Relaxed structures: Fm-3m Al(111) on Pm-3m TmTl(110)

20 cells of Al(111) on 7 of TmTl(110), with [01-1] along [2-21]; the film is strained by +0.7% and −1.4% in the plane and +0.5% along its normal. The learned potential PET-MAD placed the film on the substrate, for up to three pairs of terminations. DFT then relaxed up to 6 Å on each side of the interface, with the rest of the substrate held and the rest of the film rigid, and the same atoms of each slab alone.

The interface (Al120Tl35Tm35), relaxed in r2SCAN+rVV10:
190
Lattice="3.7073 10.4859 0 -11.122 5.243 0 0 0 38.4" pbc="T T F"
Tl -5.569 2.63 6.607
Tl -1.862 2.63 6.607
Tl -9.276 7.873 6.607
Tl -5.569 7.873 6.607
Tl -1.862 7.873 6.607
Tl 1.846 7.873 6.607
Tl -5.569 13.116 6.607
Tm -0.008 0.01 6.706
Tm -7.423 5.253 6.706
Tm -3.715 5.253 6.706
Tm -0.008 5.253 6.706
Tm -7.423 10.496 6.706
Tm -3.715 10.496 6.706
Tm -0.008 10.496 6.706
Tm -3.711 2.627 9.433
Tm -0.004 2.627 9.433
Tl -9.27 5.252 9.414
Tl -5.563 5.252 9.414
Tl -1.856 5.252 9.414
Tl 1.852 5.252 9.414
Tm -7.418 7.87 9.433
Tm -3.711 7.87 9.433
Tm -0.004 7.87 9.433
Tl -5.563 10.495 9.414
Tl -1.856 10.495 9.414
Tl 1.852 10.495 9.414
Tm -7.418 13.113 9.433
Tm -3.711 13.113 9.433
Tm 0 0 12.111
Tl -5.561 2.621 12.111
Tl -1.854 2.622 12.111
Tm -7.415 5.243 12.111
Tm -3.707 5.243 12.111
Tm 0 5.243 12.111
Tl -9.268 7.864 12.111
Tl -5.561 7.864 12.111
Tl -1.854 7.864 12.111
Tl 1.854 7.864 12.111
Tm -7.415 10.486 12.111
Tm -3.707 10.486 12.111
Tm 0 10.486 12.111
Tl -5.561 13.107 12.111
Tm -3.681 2.607 14.733
Tl -1.845 5.259 14.741
Tm -7.382 7.837 14.749
Tl -9.262 10.492 14.726
Tl -5.546 10.486 14.711
Tl 1.876 10.487 14.747
Tm -3.717 13.117 14.735
Tm -0.012 2.656 14.776
Tl -5.558 5.227 14.77
Tl -9.26 5.276 14.777
Tm -3.708 7.871 14.782
Tm 0.026 7.857 14.808
Tl -1.85 10.458 14.75
Tm -7.42 13.125 14.759
Tl -1.809 13.044 17.222
Tl -9.218 7.896 17.261
Tl -5.603 13.21 17.279
Tl -1.871 2.659 17.394
Tl -5.529 7.815 17.367
Tl -1.849 7.896 17.352
Tl 1.92 7.862 17.416
Tm -7.345 10.492 17.443
Tm -0.015 0.133 17.547
Tm -3.653 5.213 17.492
Tm 0.052 10.45 17.512
Tm 0.046 5.29 17.58
Tm -3.797 10.496 17.573
Tm -7.33 5.215 17.681
Al -5.723 3.235 19.967
Al -1.997 6.257 19.958
Al -9.54 7.117 19.973
Al -6.831 7.808 20.046
Al -3.868 8.373 20.028
Al -1.091 8.952 20.012
Al 1.712 9.399 19.976
Al -8.69 9.834 20.018
Al -5.742 10.41 20.024
Al -7.592 12.444 20.034
Al -4.72 13.022 19.976
Al -1.177 1.479 20.056
Al -2.967 3.676 20.098
Al -4.901 5.818 20.095
Al 0.734 6.784 20.154
Al -0.215 4.082 20.266
Al -2.916 11.018 20.291
Al -0.21 11.558 20.26
Al -6.608 15.023 20.257
Al -7.619 5.166 20.484
Al -2.337 7.851 22.348
Al -1.446 3.102 22.45
Al -3.245 5.25 22.417
Al -10.684 6.262 22.443
Al -5.138 7.342 22.376
Al 0.436 8.374 22.405
Al -9.757 8.868 22.436
Al -6.987 9.415 22.39
Al 1.394 10.966 22.427
Al -8.838 11.479 22.402
Al -6.043 12.014 22.365
Al -3.271 12.604 22.44
Al -7.932 14.089 22.445
Al -4.205 2.625 22.454
Al -5.982 4.702 22.496
Al -0.504 5.751 22.466
Al -7.929 6.827 22.507
Al -4.21 9.93 22.458
Al -1.404 10.456 22.48
Al -5.151 14.612 22.546
Al -2.665 2.083 24.772
Al 0.116 2.608 24.772
Al -7.299 3.656 24.772
Al -4.519 4.181 24.772
Al -1.738 4.705 24.772
Al 1.042 5.229 24.772
Al -9.153 5.753 24.772
Al -6.372 6.278 24.772
Al -3.592 6.802 24.772
Al -0.811 7.326 24.772
Al 1.969 7.85 24.772
Al -8.226 8.375 24.772
Al -5.446 8.899 24.772
Al -2.665 9.423 24.772
Al 0.116 9.948 24.772
Al 2.896 10.472 24.772
Al -7.299 10.996 24.772
Al -4.519 11.521 24.772
Al -1.738 12.045 24.772
Al -6.372 13.618 24.772
Al -1.12 1.559 27.08
Al -5.754 3.132 27.08
Al -2.974 3.656 27.08
Al -0.193 4.18 27.08
Al -7.608 5.229 27.08
Al -4.828 5.753 27.08
Al -2.047 6.278 27.08
Al 0.733 6.802 27.08
Al -9.462 7.326 27.08
Al -6.681 7.851 27.08
Al -3.901 8.375 27.08
Al -1.12 8.899 27.08
Al 1.66 9.423 27.08
Al -8.535 9.948 27.08
Al -5.754 10.472 27.08
Al -2.974 10.996 27.08
Al -0.193 11.521 27.08
Al -7.608 12.569 27.08
Al -4.828 13.093 27.08
Al -6.681 15.191 27.08
Al -4.214 2.614 29.382
Al -1.434 3.139 29.382
Al -8.848 4.187 29.382
Al -6.068 4.712 29.382
Al -3.287 5.236 29.382
Al -0.507 5.76 29.382
Al -10.702 6.284 29.382
Al -7.921 6.809 29.382
Al -5.141 7.333 29.382
Al -2.361 7.857 29.382
Al 0.42 8.382 29.382
Al -9.775 8.906 29.382
Al -6.995 9.43 29.382
Al -4.214 9.954 29.382
Al -1.434 10.479 29.382
Al 1.347 11.003 29.382
Al -8.848 11.527 29.382
Al -6.068 12.052 29.382
Al -3.287 12.576 29.382
Al -7.922 14.149 29.382
Al -2.678 2.091 31.706
Al 0.103 2.616 31.706
Al -7.312 3.664 31.706
Al -4.531 4.189 31.706
Al -1.751 4.713 31.706
Al 1.03 5.237 31.706
Al -9.166 5.761 31.706
Al -6.385 6.286 31.706
Al -3.604 6.81 31.706
Al -0.824 7.334 31.706
Al 1.956 7.859 31.706
Al -8.239 8.383 31.706
Al -5.458 8.907 31.706
Al -2.678 9.431 31.706
Al 0.103 9.956 31.706
Al 2.883 10.48 31.706
Al -7.312 11.004 31.706
Al -4.531 11.529 31.706
Al -1.751 12.053 31.706
Al -6.385 13.626 31.706

The strained slab of Fm-3m Al(111) alone (Al120), relaxed in r2SCAN+rVV10:
120
Lattice="3.7073 10.4859 0 -11.122 5.243 0 0 0 25.6" pbc="T T F"
Al -1.087 1.53 7.02
Al -5.723 3.101 7.021
Al -2.941 3.626 7.021
Al -0.162 4.152 7.021
Al -7.577 5.199 7.021
Al -4.796 5.722 7.022
Al -2.015 6.249 7.021
Al 0.766 6.773 7.022
Al -9.429 7.296 7.021
Al -6.65 7.822 7.021
Al -3.869 8.345 7.021
Al -1.087 8.871 7.021
Al 1.694 9.394 7.022
Al -8.502 9.917 7.021
Al -5.723 10.441 7.021
Al -2.942 10.966 7.021
Al -0.159 11.492 7.021
Al -7.576 12.539 7.021
Al -4.795 13.062 7.022
Al -6.648 15.159 7.021
Al -4.179 2.583 9.346
Al -1.397 3.108 9.345
Al -8.813 4.154 9.345
Al -6.032 4.679 9.345
Al -3.252 5.205 9.345
Al -0.471 5.728 9.344
Al -10.665 6.253 9.346
Al -7.886 6.777 9.345
Al -5.105 7.302 9.345
Al -2.325 7.826 9.345
Al 0.457 8.351 9.344
Al -9.739 8.875 9.344
Al -6.958 9.399 9.345
Al -4.178 9.923 9.345
Al -1.398 10.448 9.344
Al 1.383 10.972 9.345
Al -8.812 11.496 9.346
Al -6.031 12.021 9.345
Al -3.252 12.545 9.345
Al -7.885 14.118 9.345
Al -2.642 2.072 11.646
Al 0.138 2.597 11.646
Al -7.277 3.645 11.646
Al -4.496 4.17 11.646
Al -1.715 4.694 11.646
Al 1.065 5.218 11.646
Al -9.13 5.742 11.646
Al -6.35 6.267 11.646
Al -3.569 6.791 11.646
Al -0.789 7.315 11.646
Al 1.992 7.84 11.646
Al -8.203 8.364 11.646
Al -5.423 8.888 11.646
Al -2.642 9.413 11.646
Al 0.138 9.937 11.646
Al 2.919 10.461 11.646
Al -7.277 10.986 11.646
Al -4.496 11.51 11.646
Al -1.715 12.034 11.646
Al -6.35 13.607 11.646
Al -1.098 1.548 13.953
Al -5.732 3.121 13.953
Al -2.951 3.645 13.953
Al -0.171 4.17 13.953
Al -7.585 5.218 13.953
Al -4.805 5.742 13.953
Al -2.024 6.267 13.953
Al 0.756 6.791 13.953
Al -9.439 7.315 13.953
Al -6.659 7.84 13.953
Al -3.878 8.364 13.953
Al -1.098 8.888 13.953
Al 1.683 9.413 13.953
Al -8.512 9.937 13.953
Al -5.732 10.461 13.953
Al -2.951 10.985 13.953
Al -0.171 11.51 13.953
Al -7.585 12.558 13.953
Al -4.805 13.083 13.953
Al -6.659 15.18 13.953
Al -4.191 2.603 16.256
Al -1.411 3.128 16.256
Al -8.826 4.176 16.256
Al -6.045 4.701 16.256
Al -3.265 5.225 16.256
Al -0.484 5.749 16.256
Al -10.679 6.274 16.256
Al -7.899 6.798 16.256
Al -5.118 7.322 16.256
Al -2.338 7.846 16.256
Al 0.443 8.371 16.256
Al -9.752 8.895 16.256
Al -6.972 9.419 16.256
Al -4.191 9.944 16.256
Al -1.411 10.468 16.256
Al 1.369 10.992 16.256
Al -8.826 11.517 16.256
Al -6.045 12.041 16.256
Al -3.265 12.565 16.256
Al -7.899 14.138 16.256
Al -2.655 2.08 18.58
Al 0.126 2.605 18.58
Al -7.289 3.653 18.58
Al -4.509 4.178 18.58
Al -1.728 4.702 18.58
Al 1.052 5.226 18.58
Al -9.143 5.751 18.58
Al -6.362 6.275 18.58
Al -3.582 6.799 18.58
Al -0.801 7.323 18.58
Al 1.979 7.848 18.58
Al -8.216 8.372 18.58
Al -5.435 8.896 18.58
Al -2.655 9.421 18.58
Al 0.126 9.945 18.58
Al 2.906 10.469 18.58
Al -7.289 10.993 18.58
Al -4.509 11.518 18.58
Al -1.728 12.042 18.58
Al -6.362 13.615 18.58
